Relaxed structures: Pm-3m RbCaF3(100) on Ia-3 Lu2O3(100)

5 cells of RbCaF3(100) on 1 of Lu2O3(100), with [02-1] along [001]; the film is strained by +3.2% and +3.2% in the plane and −0.9% along its normal. The learned potential PET-MAD placed the film on the substrate, for up to three pairs of terminations. DFT then relaxed up to 6 Å on each side of the interface, with the rest of the substrate held and the rest of the film rigid, and the same atoms of each slab alone.

The interface (25 Ca, 75 F, 64 Lu, 96 O and 25 Rb atoms), relaxed in r2SCAN+rVV10:
285
Lattice="10.2395 0 0 0 10.2395 0 0 0 56" pbc="T T F"
O 8.641 6.395 6.747
Lu 4.771 7.437 7.953
Lu 9.754 7.615 7.955
Lu 7.916 5.096 8.204
Lu 2.535 0.127 8.29
O 1.357 8.552 8.685
O 3.85 1.578 8.924
O 6.37 6.756 8.904
O 9.248 3.618 8.962
O 3.634 6.191 9.012
O 4.071 9.027 9.048
O 8.786 9.011 9.038
O 6.956 0.855 9.176
O 6.459 3.995 9.392
O 1.242 1.13 9.485
O 9.104 6.34 9.52
Lu 7.758 2.461 10.137
Lu 5.287 0.431 10.178
Lu 2.668 2.428 10.449
Lu 5.215 5.334 10.366
Lu 2.547 7.615 10.352
Lu 7.63 7.798 10.392
Lu 10.178 9.929 10.357
Lu 10.121 4.731 10.503
O 9.194 1.216 11.442
O 4.031 3.875 11.41
O 1.131 6.339 11.358
O 6.14 9.032 11.405
O 3.576 1.097 11.741
O 1.256 3.55 11.736
O 6.685 6.244 11.726
O 1.57 9.105 11.665
O 6.373 1.624 11.812
O 8.688 4.011 11.786
O 3.877 6.683 11.828
O 8.98 8.693 11.877
Lu 7.64 0.053 12.607
Lu 2.584 5.116 12.618
Lu 0.331 7.689 12.95
Lu 5.445 7.681 12.949
Lu 4.822 2.536 12.958
Lu 9.899 2.548 12.966
Lu 7.667 5.125 13.305
Lu 2.564 10.225 13.285
O 1.23 1.562 14.091
O 6.349 3.558 14.091
O 9.01 6.682 14.091
O 3.89 8.678 14.091
O 8.678 1.11 14.211
O 3.558 4.01 14.211
O 1.562 6.229 14.211
O 6.682 9.13 14.211
O 4.01 1.23 14.543
O 9.13 3.89 14.543
O 6.229 6.349 14.543
O 1.11 9.01 14.543
Lu 0 0.339 15.541
Lu 2.56 2.56 15.541
Lu 7.68 2.56 15.541
Lu 5.12 4.78 15.541
Lu 0 5.459 15.541
Lu 2.56 7.68 15.541
Lu 7.68 7.68 15.541
Lu 5.12 9.9 15.541
O 6.229 1.23 16.539
O 1.11 3.89 16.539
O 4.01 6.349 16.539
O 9.13 9.01 16.539
O 1.562 1.11 16.871
O 6.682 4.01 16.871
O 8.678 6.229 16.871
O 3.558 9.13 16.871
O 9.01 1.562 16.991
O 3.89 3.558 16.991
O 1.23 6.682 16.991
O 6.349 8.678 16.991
Lu 7.68 0 17.762
Lu 2.56 5.12 17.762
Lu 0.339 2.56 18.101
Lu 5.459 2.56 18.101
Lu 4.78 7.68 18.101
Lu 9.9 7.68 18.101
Lu 2.56 0 18.441
Lu 7.68 5.12 18.441
O 3.89 1.562 19.211
O 9.01 3.558 19.211
O 6.349 6.682 19.211
O 1.23 8.678 19.211
O 6.682 1.11 19.331
O 1.562 4.01 19.331
O 3.558 6.229 19.331
O 8.678 9.13 19.331
O 1.11 1.23 19.663
O 6.229 3.89 19.663
O 9.13 6.349 19.663
O 4.01 9.01 19.663
Lu 5.12 0.339 20.661
Lu 2.56 2.56 20.661
Lu 7.68 2.56 20.661
Lu 0 4.78 20.661
Lu 5.12 5.459 20.661
Lu 2.56 7.68 20.661
Lu 7.68 7.68 20.661
Lu 0 9.9 20.661
O 9.13 1.23 21.659
O 4.01 3.89 21.659
O 1.11 6.349 21.659
O 6.229 9.01 21.659
O 3.558 1.11 21.991
O 8.678 4.01 21.991
O 6.682 6.229 21.991
O 1.562 9.13 21.991
O 6.349 1.562 22.111
O 1.23 3.558 22.111
O 3.89 6.682 22.111
O 9.01 8.678 22.111
Lu 7.678 0.009 22.862
Lu 2.572 5.112 22.877
Lu 4.777 2.561 23.214
Lu 9.9 2.559 23.203
Lu 0.358 7.697 23.241
Lu 5.453 7.67 23.237
Lu 7.661 5.156 23.58
Lu 2.62 10.161 23.566
O 1.266 1.498 24.238
O 6.306 3.64 24.303
O 8.676 1.128 24.384
O 1.566 6.216 24.43
O 3.909 8.581 24.398
O 6.677 9.133 24.441
O 3.561 3.998 24.451
O 8.991 6.721 24.479
O 9.088 3.927 24.733
O 4.082 1.174 24.755
O 1.159 8.977 24.775
O 6.217 6.387 24.864
Lu 0.055 0.343 25.706
Lu 2.584 2.436 25.703
Lu 7.624 2.586 25.67
Lu 0.075 5.455 25.659
Lu 5.073 4.808 25.848
Lu 7.626 7.892 25.783
Lu 5.077 9.825 25.891
Lu 2.573 7.686 25.974
O 1.13 3.819 26.495
O 6.329 1.177 26.738
O 9.112 9.128 26.689
O 9.039 1.744 26.969
O 3.438 9.246 27.049
O 1.492 1.171 27.124
O 3.826 6.118 27.054
O 3.829 3.407 27.175
O 6.612 3.932 27.181
O 1.049 6.601 27.18
O 6.483 8.828 27.304
Lu 2.268 4.915 27.84
Lu 8.005 0.16 27.931
Lu 5.375 2.423 28.123
Lu 0.24 2.638 28.148
O 9.765 4.606 28.782
Ca 2.465 10.156 28.783
Ca 0.066 6.949 29.227
F 4.61 0.709 29.25
F 7.145 1.838 29.299
F 2.032 3.197 29.255
Ca 7.666 4.246 29.319
F 9.764 1.071 29.371
Ca 5.872 8.818 29.435
Ca 4.468 5.942 29.495
F 6.625 6.442 29.513
F 8.104 9.056 29.608
F 2.157 5.887 29.746
F 3.905 8.053 29.679
F 5.349 3.848 29.754
F 1.059 8.81 29.78
F 8.057 3.704 31.527
F 9.96 6.954 31.537
F 2.169 0.888 31.58
Rb 0.822 4.171 31.63
F 4.293 5.632 31.645
F 5.928 9.277 31.602
Rb 9.447 10.151 31.667
Rb 4.948 1.967 31.797
Rb 2.827 8.293 31.997
Rb 7.126 6.308 32.148
F 4.013 0.104 33.787
Ca 1.965 1.128 33.787
F 7.085 1.128 33.787
F 10.157 2.152 33.787
F 2.989 3.176 33.787
Ca 8.109 3.176 33.787
F 6.061 4.2 33.787
Ca 4.013 5.224 33.787
F 9.133 5.224 33.787
F 1.965 6.248 33.787
F 5.037 7.272 33.787
Ca 10.157 7.272 33.787
F 8.109 8.296 33.787
F 0.942 9.319 33.787
Ca 6.061 9.319 33.787
Rb 9.133 0.104 35.986
F 1.965 1.128 35.986
Rb 5.037 2.152 35.986
F 8.109 3.176 35.986
Rb 0.942 4.2 35.986
F 4.013 5.224 35.986
Rb 7.085 6.248 35.986
F 10.157 7.272 35.986
Rb 2.989 8.296 35.986
F 6.061 9.319 35.986
F 4.013 0.104 38.185
Ca 1.965 1.128 38.185
F 7.085 1.128 38.185
F 10.157 2.152 38.185
F 2.989 3.176 38.185
Ca 8.109 3.176 38.185
F 6.061 4.2 38.185
Ca 4.013 5.224 38.185
F 9.133 5.224 38.185
F 1.965 6.248 38.185
F 5.037 7.272 38.185
Ca 10.157 7.272 38.185
F 8.109 8.296 38.185
F 0.942 9.319 38.185
Ca 6.061 9.319 38.185
Rb 9.133 0.104 40.383
F 1.965 1.128 40.383
Rb 5.037 2.152 40.383
F 8.109 3.176 40.383
Rb 0.942 4.2 40.383
F 4.013 5.224 40.383
Rb 7.085 6.248 40.383
F 10.157 7.272 40.383
Rb 2.989 8.296 40.383
F 6.061 9.319 40.383
F 4.013 0.104 42.582
Ca 1.965 1.128 42.582
F 7.085 1.128 42.582
F 10.157 2.152 42.582
F 2.989 3.176 42.582
Ca 8.109 3.176 42.582
F 6.061 4.2 42.582
Ca 4.013 5.224 42.582
F 9.133 5.224 42.582
F 1.965 6.248 42.582
F 5.037 7.272 42.582
Ca 10.157 7.272 42.582
F 8.109 8.296 42.582
F 0.942 9.319 42.582
Ca 6.061 9.319 42.582
Rb 9.13 0.108 44.732
Rb 5.035 2.156 44.732
Rb 0.939 4.204 44.732
Rb 7.083 6.252 44.732
Rb 2.987 8.3 44.732
F 1.97 1.126 44.776
F 8.114 3.174 44.776
F 4.018 5.222 44.776
F 10.162 7.269 44.776
F 6.066 9.317 44.776
F 4.017 0.112 46.947
F 7.082 1.132 46.946
F 10.16 2.16 46.947
F 2.987 3.18 46.946
F 6.064 4.208 46.947
F 9.13 5.228 46.946
F 1.969 6.256 46.947
F 5.035 7.276 46.946
F 8.112 8.303 46.947
F 0.939 9.323 46.946
Ca 1.964 1.131 46.991
Ca 8.108 3.179 46.991
Ca 4.012 5.227 46.991
Ca 10.156 7.275 46.991
Ca 6.06 9.323 46.991
Rb 9.139 0.109 48.886
Rb 5.043 2.156 48.886
Rb 0.948 4.204 48.886
Rb 7.091 6.252 48.886
Rb 2.996 8.3 48.886
F 1.965 1.126 49.166
F 8.109 3.174 49.166
F 4.013 5.222 49.166
F 10.157 7.27 49.166
F 6.061 9.318 49.166

The strained slab of Pm-3m RbCaF3(100) alone (25 Ca, 75 F and 25 Rb atoms), relaxed in r2SCAN+rVV10:
125
Lattice="10.2395 0 0 0 10.2395 0 0 0 33.6" pbc="T T F"
F 3.981 0.08 6.944
Ca 1.934 1.103 6.944
F 7.048 1.107 6.949
F 10.125 2.128 6.944
F 2.952 3.155 6.949
Ca 8.078 3.151 6.944
F 6.029 4.176 6.944
Ca 3.982 5.199 6.944
F 9.096 5.202 6.949
F 1.933 6.224 6.944
Ca 10.125 7.247 6.944
F 5 7.25 6.949
F 8.077 8.272 6.944
F 0.904 9.298 6.949
Ca 6.03 9.295 6.944
Rb 9.104 0.083 9.039
Rb 5.008 2.131 9.039
Rb 0.912 4.178 9.039
Rb 7.056 6.226 9.039
Rb 2.96 8.274 9.039
F 1.934 1.101 9.075
F 8.078 3.149 9.075
F 3.982 5.197 9.075
F 10.126 7.244 9.075
F 6.03 9.292 9.075
F 3.986 0.077 11.278
Ca 1.938 1.101 11.278
F 7.058 1.101 11.278
F 10.13 2.124 11.278
F 2.962 3.148 11.278
Ca 8.082 3.148 11.278
F 6.034 4.172 11.278
Ca 3.986 5.196 11.278
F 9.106 5.196 11.278
F 1.938 6.22 11.278
F 5.01 7.244 11.278
Ca 10.13 7.244 11.278
F 8.082 8.268 11.278
F 0.914 9.292 11.278
Ca 6.034 9.292 11.278
Rb 9.106 0.077 13.476
F 1.938 1.101 13.476
Rb 5.01 2.124 13.476
F 8.082 3.148 13.476
Rb 0.914 4.172 13.476
F 3.986 5.196 13.476
Rb 7.058 6.22 13.476
F 10.13 7.244 13.476
Rb 2.962 8.268 13.476
F 6.034 9.292 13.476
F 3.986 0.077 15.675
Ca 1.938 1.101 15.675
F 7.058 1.101 15.675
F 10.13 2.124 15.675
F 2.962 3.148 15.675
Ca 8.082 3.148 15.675
F 6.034 4.172 15.675
Ca 3.986 5.196 15.675
F 9.106 5.196 15.675
F 1.938 6.22 15.675
F 5.01 7.244 15.675
Ca 10.13 7.244 15.675
F 8.082 8.268 15.675
F 0.914 9.292 15.675
Ca 6.034 9.292 15.675
Rb 9.106 0.077 17.873
F 1.938 1.101 17.873
Rb 5.01 2.124 17.873
F 8.082 3.148 17.873
Rb 0.914 4.172 17.873
F 3.986 5.196 17.873
Rb 7.058 6.22 17.873
F 10.13 7.244 17.873
Rb 2.962 8.268 17.873
F 6.034 9.292 17.873
F 3.986 0.077 20.072
Ca 1.938 1.101 20.072
F 7.058 1.101 20.072
F 10.13 2.124 20.072
F 2.962 3.148 20.072
Ca 8.082 3.148 20.072
F 6.034 4.172 20.072
Ca 3.986 5.196 20.072
F 9.106 5.196 20.072
F 1.938 6.22 20.072
F 5.01 7.244 20.072
Ca 10.13 7.244 20.072
F 8.082 8.268 20.072
F 0.914 9.292 20.072
Ca 6.034 9.292 20.072
Rb 9.104 0.081 22.222
Rb 5.008 2.129 22.222
Rb 0.912 4.177 22.222
Rb 7.056 6.225 22.222
Rb 2.96 8.273 22.222
F 1.943 1.098 22.266
F 8.087 3.146 22.266
F 3.991 5.194 22.266
F 10.135 7.242 22.266
F 6.039 9.29 22.266
F 3.99 0.085 24.437
F 7.055 1.104 24.436
F 10.133 2.132 24.437
F 2.96 3.152 24.436
F 6.037 4.18 24.437
F 9.103 5.2 24.436
F 1.942 6.228 24.437
F 5.008 7.248 24.436
F 8.085 8.276 24.437
F 0.912 9.296 24.436
Ca 1.938 1.104 24.482
Ca 8.081 3.152 24.482
Ca 3.985 5.2 24.482
Ca 10.129 7.248 24.482
Ca 6.033 9.296 24.482
Rb 9.112 0.081 26.376
Rb 5.016 2.129 26.376
Rb 0.921 4.177 26.376
Rb 7.064 6.225 26.376
Rb 2.969 8.273 26.376
F 1.938 1.099 26.656
F 8.082 3.147 26.656
F 3.986 5.195 26.656
F 10.13 7.243 26.656
F 6.034 9.291 26.656

The interface (25 Ca, 75 F, 64 Lu, 96 O and 25 Rb atoms), relaxed in r2SCAN+rVV10:
285
Lattice="10.2395 0 0 0 10.2395 0 0 0 56" pbc="T T F"
O 8.641 6.395 6.588
Lu 4.771 7.437 7.794
Lu 9.754 7.615 7.795
Lu 7.916 5.096 8.044
Lu 2.535 0.127 8.13
O 1.357 8.552 8.526
O 6.37 6.756 8.744
O 3.85 1.578 8.764
O 9.248 3.618 8.803
O 3.634 6.191 8.852
O 4.071 9.027 8.888
O 8.786 9.011 8.879
O 6.956 0.855 9.016
O 6.459 3.995 9.233
O 1.242 1.13 9.325
O 9.104 6.34 9.36
Lu 5.287 0.431 10.019
Lu 7.758 2.461 9.978
Lu 5.215 5.334 10.207
Lu 2.547 7.615 10.193
Lu 7.63 7.798 10.233
Lu 10.178 9.929 10.198
Lu 2.668 2.428 10.29
Lu 10.121 4.731 10.344
O 1.131 6.339 11.199
O 6.14 9.032 11.246
O 9.194 1.216 11.283
O 4.031 3.875 11.251
O 1.57 9.105 11.506
O 3.576 1.097 11.581
O 1.256 3.55 11.576
O 8.688 4.011 11.627
O 6.685 6.244 11.566
O 6.373 1.624 11.653
O 3.877 6.683 11.668
O 8.98 8.693 11.717
Lu 7.64 0.053 12.448
Lu 2.584 5.116 12.459
Lu 4.822 2.536 12.799
Lu 9.899 2.548 12.806
Lu 0.331 7.689 12.79
Lu 5.445 7.681 12.789
Lu 7.667 5.125 13.146
Lu 2.564 10.225 13.126
O 1.23 1.562 13.931
O 6.349 3.558 13.931
O 9.01 6.682 13.931
O 3.89 8.678 13.931
O 8.678 1.11 14.052
O 3.558 4.01 14.052
O 1.562 6.229 14.052
O 6.682 9.13 14.052
O 4.01 1.23 14.384
O 9.13 3.89 14.384
O 6.229 6.349 14.384
O 1.11 9.01 14.384
Lu 0 0.339 15.382
Lu 2.56 2.56 15.382
Lu 7.68 2.56 15.382
Lu 5.12 4.78 15.382
Lu 0 5.459 15.382
Lu 2.56 7.68 15.382
Lu 7.68 7.68 15.382
Lu 5.12 9.9 15.382
O 6.229 1.23 16.38
O 1.11 3.89 16.38
O 4.01 6.349 16.38
O 9.13 9.01 16.38
O 1.562 1.11 16.712
O 6.682 4.01 16.712
O 8.678 6.229 16.712
O 3.558 9.13 16.712
O 9.01 1.562 16.832
O 3.89 3.558 16.832
O 1.23 6.682 16.832
O 6.349 8.678 16.832
Lu 7.68 0 17.602
Lu 2.56 5.12 17.602
Lu 0.339 2.56 17.942
Lu 5.459 2.56 17.942
Lu 4.78 7.68 17.942
Lu 9.9 7.68 17.942
Lu 2.56 0 18.281
Lu 7.68 5.12 18.281
O 3.89 1.562 19.051
O 9.01 3.558 19.051
O 6.349 6.682 19.051
O 1.23 8.678 19.051
O 6.682 1.11 19.171
O 1.562 4.01 19.171
O 3.558 6.229 19.171
O 8.678 9.13 19.171
O 1.11 1.23 19.503
O 6.229 3.89 19.503
O 9.13 6.349 19.503
O 4.01 9.01 19.503
Lu 5.12 0.339 20.501
Lu 2.56 2.56 20.501
Lu 7.68 2.56 20.501
Lu 0 4.78 20.501
Lu 5.12 5.459 20.501
Lu 2.56 7.68 20.501
Lu 7.68 7.68 20.501
Lu 0 9.9 20.501
O 9.13 1.23 21.499
O 4.01 3.89 21.499
O 1.11 6.349 21.499
O 6.229 9.01 21.499
O 3.558 1.11 21.832
O 8.678 4.01 21.832
O 6.682 6.229 21.832
O 1.562 9.13 21.832
O 6.349 1.562 21.952
O 1.23 3.558 21.952
O 3.89 6.682 21.952
O 9.01 8.678 21.952
Lu 7.671 0.019 22.708
Lu 2.577 5.108 22.71
Lu 4.771 2.549 23.073
Lu 9.904 2.556 23.058
Lu 0.358 7.701 23.059
Lu 5.419 7.701 23.056
Lu 7.658 5.118 23.404
Lu 2.592 10.208 23.42
O 6.332 3.578 24.131
O 1.263 1.56 24.151
O 1.589 6.243 24.235
O 3.876 8.638 24.23
O 8.671 1.129 24.291
O 3.544 3.977 24.311
O 9.017 6.663 24.266
O 6.645 9.163 24.259
O 4.056 1.2 24.644
O 9.106 3.889 24.62
O 6.21 6.378 24.61
O 1.101 9.024 24.594
Lu 0.15 5.446 25.462
Lu 7.619 7.836 25.483
Lu 0.036 0.34 25.574
Lu 7.644 2.596 25.589
Lu 5.053 4.876 25.621
Lu 2.606 2.477 25.651
Lu 2.537 7.72 25.789
Lu 5.003 9.826 25.799
O 1.136 3.871 26.499
O 9.05 9.098 26.464
O 3.764 6.179 26.639
O 6.237 1.209 26.809
O 6.636 4.052 26.839
O 1.475 1.149 26.951
O 0.976 6.604 27.034
O 6.442 8.649 27.011
O 3.477 9.13 26.978
O 8.901 1.68 27.155
O 3.816 3.472 27.256
Lu 7.762 10.11 27.672
Lu 2.298 5.146 27.828
Lu 0.398 2.504 28.033
Lu 5.551 2.782 28.048
Rb 4.993 7.639 28.938
Rb 1.722 9.423 29.031
O 1.159 3.972 29.337
F 2.674 6.407 29.601
F 8.196 9.46 29.627
F 5.117 1.401 29.691
F 6.213 4.051 29.712
Rb 9.656 6.148 29.652
F 0.119 1.412 29.838
Rb 7.73 1.813 30.559
Rb 3.6 3.837 30.562
F 3.574 8.967 31.4
F 0.477 7.955 31.532
Ca 0.577 2.882 31.633
F 7.692 6.915 31.567
F 8.774 4.011 31.671
Ca 4.596 0.708 31.822
Ca 6.657 4.921 31.815
Ca 2.545 6.96 31.799
Ca 8.668 8.995 31.825
F 2.587 1.799 31.937
F 4.632 5.947 31.962
F 6.642 10.034 32.122
F 1.645 4.908 32.204
F 9.533 0.822 32.322
F 5.654 2.813 32.26
F 0.508 2.897 33.938
F 4.401 0.571 33.986
F 6.846 4.992 33.975
Rb 9.723 5.849 34.014
F 2.557 7.216 33.966
Rb 5.629 7.951 34.025
F 8.701 8.658 33.978
Rb 1.486 10.074 33.986
Rb 3.468 3.775 34.142
Rb 7.703 1.841 34.173
Ca 4.587 0.776 36.157
F 9.707 0.776 36.157
F 2.539 1.8 36.157
Ca 0.492 2.824 36.157
F 5.611 2.824 36.157
F 8.683 3.848 36.157
F 1.515 4.872 36.157
Ca 6.635 4.872 36.157
F 4.587 5.896 36.157
Ca 2.539 6.92 36.157
F 7.659 6.92 36.157
F 0.492 7.943 36.157
F 3.563 8.967 36.157
Ca 8.683 8.967 36.157
F 6.635 9.991 36.157
F 4.587 0.776 38.356
Rb 7.659 1.8 38.356
F 0.492 2.824 38.356
Rb 3.563 3.848 38.356
F 6.635 4.872 38.356
Rb 9.707 5.896 38.356
F 2.539 6.92 38.356
Rb 5.611 7.943 38.356
F 8.683 8.967 38.356
Rb 1.515 9.991 38.356
Ca 4.587 0.776 40.555
F 9.707 0.776 40.555
F 2.539 1.8 40.555
Ca 0.492 2.824 40.555
F 5.611 2.824 40.555
F 8.683 3.848 40.555
F 1.515 4.872 40.555
Ca 6.635 4.872 40.555
F 4.587 5.896 40.555
Ca 2.539 6.92 40.555
F 7.659 6.92 40.555
F 0.492 7.943 40.555
F 3.563 8.967 40.555
Ca 8.683 8.967 40.555
F 6.635 9.991 40.555
F 4.587 0.776 42.753
Rb 7.659 1.8 42.753
F 0.492 2.824 42.753
Rb 3.563 3.848 42.753
F 6.635 4.872 42.753
Rb 9.707 5.896 42.753
F 2.539 6.92 42.753
Rb 5.611 7.943 42.753
F 8.683 8.967 42.753
Rb 1.515 9.991 42.753
Ca 4.587 0.776 44.952
F 9.707 0.776 44.952
F 2.539 1.8 44.952
Ca 0.492 2.824 44.952
F 5.611 2.824 44.952
F 8.683 3.848 44.952
F 1.515 4.872 44.952
Ca 6.635 4.872 44.952
F 4.587 5.896 44.952
Ca 2.539 6.92 44.952
F 7.659 6.92 44.952
F 0.492 7.943 44.952
F 3.563 8.967 44.952
Ca 8.683 8.967 44.952
F 6.635 9.991 44.952
F 4.592 0.777 47.153
Rb 7.659 1.801 47.176
F 0.496 2.825 47.153
Rb 3.563 3.849 47.176
F 6.64 4.873 47.153
Rb 9.707 5.897 47.176
F 2.544 6.921 47.153
Rb 5.611 7.945 47.176
F 8.688 8.969 47.153
Rb 1.516 9.993 47.176
Ca 4.589 0.779 49.285
F 9.706 0.78 49.282
F 2.542 1.802 49.273
Ca 0.493 2.827 49.285
F 5.61 2.828 49.282
F 8.685 3.85 49.273
F 1.514 4.876 49.282
Ca 6.637 4.875 49.285
F 4.59 5.898 49.273
Ca 2.541 6.923 49.285
F 7.658 6.924 49.282
F 0.494 7.946 49.273
F 3.562 8.972 49.282
Ca 8.685 8.971 49.285
F 6.637 9.993 49.273

The strained slab of Pm-3m RbCaF3(100) alone (25 Ca, 75 F and 25 Rb atoms), relaxed in r2SCAN+rVV10:
125
Lattice="10.2395 0 0 0 10.2395 0 0 0 33.6" pbc="T T F"
F 4.606 1.167 6.994
F 0.79 2.747 6.989
F 6.29 4.779 7.002
F 2.537 6.677 7.004
F 9.051 8.777 6.958
Rb 7.364 1.935 7.218
Rb 3.504 3.823 7.197
Rb 9.887 6.038 7.233
Rb 5.5 7.68 7.244
Rb 1.382 10.123 7.227
F 8.669 3.875 9.007
F 3.533 8.964 8.996
F 6.586 9.93 8.98
Ca 4.554 0.766 9.131
F 9.61 0.809 9.131
Ca 0.463 2.828 9.132
F 7.635 6.907 9.084
Ca 8.66 8.963 9.093
Ca 6.613 4.859 9.155
Ca 2.524 6.915 9.166
F 2.497 1.758 9.345
F 1.473 4.882 9.303
F 4.58 5.909 9.31
F 0.493 7.955 9.287
F 5.632 2.795 9.376
F 4.614 0.602 11.341
F 0.352 2.82 11.345
F 8.593 8.984 11.323
Rb 7.677 1.782 11.398
Rb 3.535 3.852 11.361
F 6.759 4.908 11.351
Rb 9.662 5.88 11.384
F 2.591 7.011 11.359
Rb 5.598 7.953 11.413
Rb 1.515 9.964 11.386
Ca 4.577 0.767 13.533
F 9.697 0.767 13.533
F 2.53 1.791 13.533
Ca 0.482 2.815 13.533
F 5.601 2.815 13.533
F 8.673 3.839 13.533
F 1.506 4.863 13.533
Ca 6.625 4.863 13.533
F 4.577 5.887 13.533
Ca 2.53 6.911 13.533
F 7.649 6.911 13.533
F 0.482 7.935 13.533
F 3.554 8.959 13.533
Ca 8.673 8.959 13.533
F 6.625 9.982 13.533
F 4.577 0.767 15.732
Rb 7.649 1.791 15.732
F 0.482 2.815 15.732
Rb 3.554 3.839 15.732
F 6.625 4.863 15.732
Rb 9.697 5.887 15.732
F 2.53 6.911 15.732
Rb 5.601 7.935 15.732
F 8.673 8.959 15.732
Rb 1.506 9.982 15.732
Ca 4.577 0.767 17.93
F 9.697 0.767 17.93
F 2.53 1.791 17.93
Ca 0.482 2.815 17.93
F 5.601 2.815 17.93
F 8.673 3.839 17.93
F 1.506 4.863 17.93
Ca 6.625 4.863 17.93
F 4.577 5.887 17.93
Ca 2.53 6.911 17.93
F 7.649 6.911 17.93
F 0.482 7.935 17.93
F 3.554 8.959 17.93
Ca 8.673 8.959 17.93
F 6.625 9.982 17.93
F 4.577 0.767 20.129
Rb 7.649 1.791 20.129
F 0.482 2.815 20.129
Rb 3.554 3.839 20.129
F 6.625 4.863 20.129
Rb 9.697 5.887 20.129
F 2.53 6.911 20.129
Rb 5.601 7.935 20.129
F 8.673 8.959 20.129
Rb 1.506 9.982 20.129
Ca 4.577 0.767 22.327
F 9.697 0.767 22.327
F 2.53 1.791 22.327
Ca 0.482 2.815 22.327
F 5.601 2.815 22.327
F 8.673 3.839 22.327
F 1.506 4.863 22.327
Ca 6.625 4.863 22.327
F 4.577 5.887 22.327
Ca 2.53 6.911 22.327
F 7.649 6.911 22.327
F 0.482 7.935 22.327
F 3.554 8.959 22.327
Ca 8.673 8.959 22.327
F 6.625 9.982 22.327
F 4.582 0.768 24.528
F 0.486 2.816 24.528
F 6.63 4.864 24.528
F 2.534 6.912 24.528
F 8.678 8.96 24.528
Rb 7.649 1.793 24.552
Rb 3.554 3.841 24.552
Rb 9.697 5.888 24.552
Rb 5.601 7.936 24.552
Rb 1.506 9.984 24.552
F 2.532 1.793 26.649
F 8.675 3.841 26.649
F 4.58 5.889 26.649
F 0.484 7.937 26.649
F 6.628 9.985 26.649
Ca 4.579 0.77 26.66
F 9.696 0.772 26.658
Ca 0.484 2.818 26.66
F 5.6 2.82 26.658
F 1.505 4.867 26.658
Ca 6.627 4.866 26.66
Ca 2.531 6.914 26.66
F 7.648 6.915 26.658
F 3.553 8.963 26.658
Ca 8.675 8.962 26.66
